Relaxed structures: LaIrPdGa2

Films of LaIrPdGa2 with (100) faces were cut to different thicknesses. Each has the bulk's composition, and bare surfaces. Indices refer to the conventional cell of the ordered crystal (P4/nmm). The in-plane lattice was held at the bulk's, and all atoms relaxed.

LaIrPdGa2 (P4/nmm), relaxed in r2SCAN+SOC:
{"group": "P4/nmm", "origin": 2, "cell": {"a": 4.35, "c": 10.178}, "sites": [["Ga", "2b", 0.25, 0.75, 0.5], ["Ga", "2c", 0.25, 0.25, 0.1268], ["Ir", "2c", 0.25, 0.25, 0.369], ["La", "2c", 0.25, 0.25, 0.7442], ["Pd", "2a", 0.25, 0.75, 0]]}

The (100) surface of LaIrPdGa2 (P4/nmm), 4.3 Å film, relaxed in r2SCAN:
10
Lattice="4.3345 0 0 0 10.256 0 0 0 15.1316" pbc="T T F"
Ga 0 5.621 6.042
Ga 2.167 8.652 6.459
La 2.167 2.73 6.557
Pd 0 9.889 6.844
Ir 2.167 6.251 7.123
Ir 0 4.005 8.009
Pd 2.167 0.367 8.288
La 0 7.526 8.575
Ga 0 1.604 8.673
Ga 2.167 4.635 9.09

The (100) surface of LaIrPdGa2 (P4/nmm), 4.3 Å film, relaxed in PBEsol:
10
Lattice="4.2643 0 0 0 10.353 0 0 0 15.1316" pbc="T T F"
Ga 0 5.696 5.984
Ga 2.132 8.668 6.485
La 2.132 2.819 6.578
Pd 0 9.912 6.909
Ir 2.132 6.249 7.132
Ir 0 4.104 8
Pd 2.132 0.441 8.222
Ga 0 1.685 8.647
La 0 7.534 8.554
Ga 2.132 4.657 9.147

The (100) surface of LaIrPdGa2 (P4/nmm), 4.3 Å film, relaxed in r2SCAN+SOC:
10
Lattice="4.3455 0 0 0 10.2001 0 0 0 15.1316" pbc="T T F"
Ga 0 5.601 6.03
Ga 2.173 8.598 6.463
La 2.173 2.728 6.554
Pd 0 9.838 6.845
Ir 2.173 6.192 7.116
Ir 0 4.009 8.016
Pd 2.173 0.362 8.286
La 0 7.473 8.577
Ga 0 1.602 8.669
Ga 2.173 4.599 9.102

The (100) surface of LaIrPdGa2 (P4/nmm), 6.4 Å film, relaxed in r2SCAN:
15
Lattice="4.3345 0 0 0 10.256 0 0 0 17.2632" pbc="T T F"
Ga 2.167 8.95 6.227
Ga 0 5.288 6.502
Ir 2.167 6.522 6.53
Pd 0 10.072 6.634
La 2.167 2.623 6.757
Ga 0 1.225 8.632
Ir 0 3.719 8.632
Ga 2.167 5.226 8.632
La 0 7.661 8.632
Pd 2.167 10.245 8.632
La 2.167 2.623 10.506
Pd 0 10.072 10.63
Ir 2.167 6.522 10.733
Ga 0 5.288 10.761
Ga 2.167 8.95 11.036

The (100) surface of LaIrPdGa2 (P4/nmm), 6.4 Å film, relaxed in PBEsol:
15
Lattice="4.2643 0 0 0 10.353 0 0 0 17.2632" pbc="T T F"
Ga 2.132 9.022 6.275
Ga 0 5.321 6.51
Ir 2.132 6.594 6.56
Pd 0 10.181 6.674
La 2.132 2.664 6.781
Ga 0 1.266 8.632
Ir 0 3.747 8.632
Ga 2.132 5.257 8.632
La 0 7.7 8.632
Pd 2.132 10.35 8.632
La 2.132 2.664 10.483
Pd 0 10.181 10.589
Ir 2.132 6.594 10.703
Ga 0 5.321 10.754
Ga 2.132 9.022 10.988

The (100) surface of LaIrPdGa2 (P4/nmm), 6.4 Å film, relaxed in r2SCAN+SOC:
15
Lattice="4.3455 0 0 0 10.2001 0 0 0 17.2632" pbc="T T F"
Ga 2.173 8.902 6.235
Ga 0 5.254 6.491
Ir 2.173 6.475 6.52
Pd 0 10.021 6.629
La 2.173 2.614 6.746
Ga 0 1.223 8.632
Ir 0 3.705 8.632
Ga 2.173 5.196 8.632
La 0 7.622 8.632
Pd 2.173 10.188 8.632
La 2.173 2.614 10.517
Pd 0 10.021 10.634
Ir 2.173 6.475 10.743
Ga 0 5.254 10.772
Ga 2.173 8.902 11.028

The (100) surface of LaIrPdGa2 (P4/nmm), 8.5 Å film, relaxed in r2SCAN:
20
Lattice="4.3345 0 0 0 10.256 0 0 0 19.3949" pbc="T T F"
Ga 2.167 9.007 6.283
Ga 0 5.367 6.377
Ir 2.167 6.583 6.617
La 2.167 2.616 6.712
Pd 0 10.148 6.672
Ir 0 3.813 8.413
Pd 2.167 0.053 8.589
La 0 7.667 8.551
Ga 0 1.337 8.682
Ga 2.167 5.205 8.727
Ga 0 5.051 10.667
Ga 2.167 8.919 10.713
La 2.167 2.589 10.844
Pd 0 10.203 10.805
Ir 2.167 6.443 10.982
Pd 2.167 0.108 12.723
La 0 7.64 12.682
Ir 0 3.673 12.777
Ga 2.167 4.889 13.018
Ga 0 1.249 13.112

The (100) surface of LaIrPdGa2 (P4/nmm), 8.5 Å film, relaxed in PBEsol:
20
Lattice="4.2643 0 0 0 10.353 0 0 0 19.3949" pbc="T T F"
Ga 2.132 9.1 6.348
Ga 0 5.424 6.385
Ir 2.132 6.672 6.64
Pd 0 10.29 6.744
La 2.132 2.626 6.766
Ir 0 3.864 8.413
Pd 2.132 0.069 8.628
La 0 7.714 8.557
Ga 0 1.394 8.735
Ga 2.132 5.267 8.719
Ga 0 5.086 10.675
Ga 2.132 8.959 10.66
La 2.132 2.639 10.838
Pd 0 10.284 10.767
Ir 2.132 6.489 10.982
La 0 7.727 12.629
Pd 2.132 0.063 12.651
Ir 0 3.681 12.755
Ga 0 1.253 13.046
Ga 2.132 4.929 13.01

The (100) surface of LaIrPdGa2 (P4/nmm), 8.5 Å film, relaxed in r2SCAN+SOC:
20
Lattice="4.3455 0 0 0 10.2001 0 0 0 19.3949" pbc="T T F"
Ga 0 5.325 6.344
Ga 2.173 8.944 6.284
Ir 2.173 6.518 6.621
La 2.173 2.62 6.699
Pd 0 10.09 6.671
Ir 0 3.796 8.398
La 0 7.629 8.539
Pd 2.173 0.049 8.586
Ga 0 1.337 8.678
Ga 2.173 5.174 8.745
Ga 0 5.026 10.65
Ga 2.173 8.863 10.717
Pd 0 10.151 10.809
La 2.173 2.571 10.856
Ir 2.173 6.404 10.997
Pd 2.173 0.111 12.724
La 0 7.58 12.696
Ir 0 3.682 12.774
Ga 0 1.256 13.11
Ga 2.173 4.875 13.051
